Relaxed surfaces of Th2N2Te (I4/mmm)

Miller indices refer to the conventional cell with roughly a = 4.1 Å, c = 13.0 Å. A slab's termination, or an adsorbate's site, needn't be the most stable one. Unless it was free, the lattice is the bulk crystal's, which may come from another functional.

A (001) slab (4 N, 2 Te and 4 Th atoms), relaxed in r2SCAN+rVV10 with the first 4 atoms held:
10
Lattice="4.0902 0 0 0 4.0902 0 0 0 26.5589" pbc="T T F"
Te 0 0 12.216
Th 2.045 2.045 14.343
N 2.045 0 15.483
N 0 2.045 15.483
Th 0 0 7.943
N 2.045 0 8.996
N 0 2.045 8.996
Th 2.045 2.045 10.222
Th 0 0 16.694
Te 2.045 2.045 18.67

A (103) slab (10 N, 5 Te and 10 Th atoms), relaxed in r2SCAN+rVV10:
25
Lattice="4.0902 0 0 -2.0451 8.9619 0 0 0 29.0365" pbc="T T F"
N 2.047 2.338 7.889
Th 2.046 0.111 8.599
Th 0.001 3.125 8.57
Te 2.047 6.211 8.594
N 0.001 0.971 9.327
N 0.001 8.577 10.831
Te 2.045 3.366 11.488
Th 0 6.312 11.477
Th 0.001 0.419 11.624
N 2.045 7.159 12.295
N 0 5.738 13.77
Te 2.045 0.562 14.518
Th 0 3.519 14.489
Th 2.045 6.566 14.547
N 2.045 4.347 15.267
N 0 2.926 16.742
Th -0.001 0.704 17.413
Te 0 6.719 17.548
Th 2.045 3.773 17.559
N 2.044 1.508 18.205
N -0.001 0.152 19.709
Th 2.044 1.012 20.437
Te -0.001 3.874 20.443
Th 2.044 6.96 20.467
N -0.001 7.747 21.148
